Relaxed surfaces of Pd3GePbSn (Pnma)

Miller indices refer to the conventional cell with roughly a = 6.1 Å, b = 3.8 Å, c = 19.6 Å. A slab's termination, or an adsorbate's site, needn't be the most stable one. Unless it was free, the lattice is the bulk crystal's, which may come from another functional.

A (001) slab (4 Ge, 4 Pb, 12 Pd and 4 Sn atoms), relaxed in RPBE:
24
Lattice="3.9276 0 0 0 6.1093 0 0 0 33.6357" pbc="T T F"
Pb 2.946 2.084 7.287
Pd 0.982 0.239 8.424
Pd 0.982 3.034 9.14
Sn 2.946 4.894 9.443
Ge 0.982 1.164 10.832
Pd 2.946 2.961 11.431
Pd 2.946 5.938 12.059
Ge 0.982 4.197 12.728
Sn 2.946 1.772 13.914
Pd 0.982 6.03 14.503
Pd 0.982 3.058 15.208
Pb 2.946 4.858 16.251
Pb 0.982 1.252 17.384
Pd 2.946 3.051 18.427
Pd 2.946 0.079 19.133
Sn 0.982 4.337 19.721
Ge 2.946 1.913 20.908
Pd 0.982 0.171 21.577
Pd 0.982 3.148 22.204
Ge 2.946 4.946 22.803
Sn 0.982 1.215 24.193
Pd 2.946 3.075 24.495
Pd 2.946 5.87 25.212
Pb 0.982 4.026 26.349

A (001) slab with H added as an adsorbate (8 Ge, 1 H, 8 Pb, 24 Pd and 8 Sn atoms), relaxed in RPBE with the first 24 atoms held:
49
Lattice="3.9276 6.1093 0 -3.9276 6.1093 0 0 0 33.6357" pbc="T T F"
Pb -0.982 2.084 6.037
Pb -0.982 8.193 6.037
Pd -2.946 6.348 7.174
Pd 0.982 6.348 7.174
Pd 0.982 3.034 7.89
Pd 0.982 9.143 7.89
Sn -0.982 4.894 8.193
Sn 2.946 4.894 8.193
Ge -2.946 7.273 9.582
Ge 0.982 7.273 9.582
Pd -0.982 2.961 10.181
Pd -0.982 9.07 10.181
Pd -0.982 5.938 10.809
Pd 2.946 5.938 10.809
Ge 0.982 4.197 11.478
Ge 0.982 10.306 11.478
Sn -0.982 1.772 12.664
Sn -0.982 7.881 12.664
Pd -2.946 6.03 13.253
Pd 0.982 6.03 13.253
Pd 0.982 3.058 13.958
Pd 0.982 9.167 13.958
Pb -0.982 4.858 15.001
Pb 2.946 4.858 15.001
Pb -2.953 7.38 16.154
Pb 0.969 7.381 16.155
Pd -0.993 3.065 17.196
Pd -0.996 9.197 17.224
Pd -0.995 6.226 17.913
Pd 2.934 6.201 17.916
Sn 0.953 4.362 18.504
Sn 0.985 10.469 18.504
Ge -1.001 1.91 19.691
Ge -1.002 8.078 19.683
Pd -2.904 6.303 20.361
Pd 0.898 6.303 20.363
Pd 0.943 3.193 21.003
Pd 0.974 9.304 21.004
Ge 2.924 5.082 21.575
Ge -1.004 4.901 21.679
Sn -2.805 7.377 22.949
Sn 0.787 7.38 22.949
Pd -1.009 9.43 23.313
Pd -1.008 2.973 23.427
Pd 2.917 6.175 24.039
Pd -1.007 5.795 24.088
H -1.01 1.735 24.689
Pb 1.04 4.178 25.218
Pb 0.87 10.29 25.216

A (001) slab with H added as an adsorbate (8 Ge, 1 H, 8 Pb, 24 Pd and 8 Sn atoms), relaxed in RPBE with the first 24 atoms held:
49
Lattice="3.9276 6.1093 0 -3.9276 6.1093 0 0 0 33.6357" pbc="T T F"
Pb -0.982 2.084 6.037
Pb -0.982 8.193 6.037
Pd -2.946 6.348 7.174
Pd 0.982 6.348 7.174
Pd 0.982 3.034 7.89
Pd 0.982 9.143 7.89
Sn -0.982 4.894 8.193
Sn 2.946 4.894 8.193
Ge -2.946 7.273 9.582
Ge 0.982 7.273 9.582
Pd -0.982 2.961 10.181
Pd -0.982 9.07 10.181
Pd -0.982 5.938 10.809
Pd 2.946 5.938 10.809
Ge 0.982 4.197 11.478
Ge 0.982 10.306 11.478
Sn -0.982 1.772 12.664
Sn -0.982 7.881 12.664
Pd -2.946 6.03 13.253
Pd 0.982 6.03 13.253
Pd 0.982 3.058 13.958
Pd 0.982 9.167 13.958
Pb -0.982 4.858 15.001
Pb 2.946 4.858 15.001
Pb -2.952 7.385 16.144
Pb 0.983 7.377 16.155
Pd -0.992 3.082 17.207
Pd -0.975 9.176 17.21
Pd -1.002 6.203 17.898
Pd 2.961 6.219 17.906
Sn 0.986 4.373 18.458
Sn 0.977 10.464 18.524
Ge -0.989 1.943 19.687
Ge -0.993 8.009 19.692
Pd -2.96 6.342 20.349
Pd 1.008 6.268 20.352
Pd 0.944 9.181 20.95
Pd 0.979 3.259 20.967
Ge 2.988 4.978 21.58
Ge -1.033 5.007 21.669
Sn -2.926 7.527 22.939
Sn 0.898 7.16 23.015
Pd -1.156 3.053 23.261
Pd -0.846 9.245 23.286
Pd 3.103 5.914 23.951
Pd -1.237 5.909 24.166
Pb 0.931 4.157 24.976
Pb 1.034 10.035 25.404
H -1.843 5.927 25.749

A (001) slab with H added as an adsorbate (8 Ge, 1 H, 8 Pb, 24 Pd and 8 Sn atoms), relaxed in RPBE with the first 24 atoms held:
49
Lattice="3.9276 6.1093 0 -3.9276 6.1093 0 0 0 33.6357" pbc="T T F"
Pb -0.982 2.084 6.037
Pb -0.982 8.193 6.037
Pd -2.946 6.348 7.174
Pd 0.982 6.348 7.174
Pd 0.982 3.034 7.89
Pd 0.982 9.143 7.89
Sn -0.982 4.894 8.193
Sn 2.946 4.894 8.193
Ge -2.946 7.273 9.582
Ge 0.982 7.273 9.582
Pd -0.982 2.961 10.181
Pd -0.982 9.07 10.181
Pd -0.982 5.938 10.809
Pd 2.946 5.938 10.809
Ge 0.982 4.197 11.478
Ge 0.982 10.306 11.478
Sn -0.982 1.772 12.664
Sn -0.982 7.881 12.664
Pd -2.946 6.03 13.253
Pd 0.982 6.03 13.253
Pd 0.982 3.058 13.958
Pd 0.982 9.167 13.958
Pb -0.982 4.858 15.001
Pb 2.946 4.858 15.001
Pb -2.946 7.386 16.146
Pb 0.982 7.376 16.158
Pd -0.996 3.076 17.208
Pd -0.968 9.185 17.208
Pd -1.011 6.217 17.923
Pd 2.975 6.217 17.923
Sn 0.982 4.395 18.424
Sn 0.982 10.453 18.548
Ge -0.989 1.931 19.685
Ge -0.974 8.041 19.685
Pd -2.946 6.328 20.389
Pd 0.982 6.259 20.363
Pd 0.982 3.278 20.921
Pd 0.982 9.16 20.984
Ge -1.016 4.967 21.616
Ge 2.98 4.967 21.616
Sn -2.946 7.606 22.88
Sn 0.982 7.083 23.062
Pd -1.145 3.078 23.299
Pd -0.819 9.188 23.299
Pd -1.331 5.894 24.07
Pd 3.295 5.894 24.07
Pb 0.982 4.217 24.974
H -2.946 5.866 24.955
Pb 0.982 9.749 25.442

A (001) slab (8 Ge, 8 Pb, 24 Pd and 8 Sn atoms), relaxed in RPBE with the first 24 atoms held:
48
Lattice="3.9276 6.1093 0 -3.9276 6.1093 0 0 0 33.6357" pbc="T T F"
Pb -0.982 2.084 6.037
Pb -0.982 8.193 6.037
Pd -2.946 6.348 7.174
Pd 0.982 6.348 7.174
Pd 0.982 3.034 7.89
Pd 0.982 9.143 7.89
Sn -0.982 4.894 8.193
Sn 2.946 4.894 8.193
Ge -2.946 7.273 9.582
Ge 0.982 7.273 9.582
Pd -0.982 2.961 10.181
Pd -0.982 9.07 10.181
Pd -0.982 5.938 10.809
Pd 2.946 5.938 10.809
Ge 0.982 4.197 11.478
Ge 0.982 10.306 11.478
Sn -0.982 1.772 12.664
Sn -0.982 7.881 12.664
Pd -2.946 6.03 13.253
Pd 0.982 6.03 13.253
Pd 0.982 3.058 13.958
Pd 0.982 9.167 13.958
Pb -0.982 4.858 15.001
Pb 2.946 4.858 15.001
Pb 0.982 7.368 16.149
Pb -2.946 7.389 16.152
Pd -1.005 3.07 17.21
Pd -0.959 9.179 17.21
Pd -0.995 6.2 17.904
Pd 2.959 6.2 17.904
Sn 0.982 4.359 18.458
Sn 0.982 10.466 18.537
Ge -0.989 1.907 19.689
Ge -0.975 8.016 19.689
Pd -2.946 6.332 20.371
Pd 0.982 6.251 20.373
Pd 0.982 3.228 20.966
Pd 0.982 9.183 20.977
Ge -1.019 4.94 21.582
Ge 2.983 4.94 21.582
Sn -2.946 7.506 22.951
Sn 0.982 7.162 23.052
Pd -1.109 3.068 23.283
Pd -0.854 9.178 23.283
Pd -1.195 5.858 23.98
Pd 3.159 5.858 23.98
Pb 0.982 4.148 24.993
Pb 0.982 10.036 25.286

A (001) slab with CO added as an adsorbate (1 C, 8 Ge, 1 O, 8 Pb, 24 Pd and 8 Sn atoms), relaxed in RPBE with the first 24 atoms held:
50
Lattice="3.9276 6.1093 0 -3.9276 6.1093 0 0 0 33.6357" pbc="T T F"
Pb -0.982 2.084 6.037
Pb -0.982 8.193 6.037
Pd -2.946 6.348 7.174
Pd 0.982 6.348 7.174
Pd 0.982 3.034 7.89
Pd 0.982 9.143 7.89
Sn -0.982 4.894 8.193
Sn 2.946 4.894 8.193
Ge -2.946 7.273 9.582
Ge 0.982 7.273 9.582
Pd -0.982 2.961 10.181
Pd -0.982 9.07 10.181
Pd -0.982 5.938 10.809
Pd 2.946 5.938 10.809
Ge 0.982 4.197 11.478
Ge 0.982 10.306 11.478
Sn -0.982 1.772 12.664
Sn -0.982 7.881 12.664
Pd -2.946 6.03 13.253
Pd 0.982 6.03 13.253
Pd 0.982 3.058 13.958
Pd 0.982 9.167 13.958
Pb -0.982 4.858 15.001
Pb 2.946 4.858 15.001
Pb -2.979 7.373 16.148
Pb 0.953 7.373 16.149
Pd -1.018 3.075 17.198
Pd -1.018 9.172 17.187
Pd -1.019 6.199 17.91
Pd 2.909 6.201 17.901
Sn 0.951 4.344 18.492
Sn 0.94 10.453 18.492
Ge -1.032 1.911 19.698
Ge -1.032 8.035 19.675
Pd -2.996 6.29 20.342
Pd 0.935 6.289 20.342
Pd 0.945 3.144 20.961
Pd 0.909 9.252 20.962
Ge -1.032 4.971 21.543
Ge 2.895 5.047 21.742
Sn -3.022 7.286 22.952
Sn 0.942 7.283 22.953
Pd -1.041 3.067 23.159
Pd -1.039 9.178 23.269
Pd -1.043 5.841 23.965
Pd 2.889 5.937 24.338
Pb 0.888 3.885 25.122
Pb 0.961 9.991 25.125
C 2.89 6.441 26.225
O 2.892 6.783 27.332
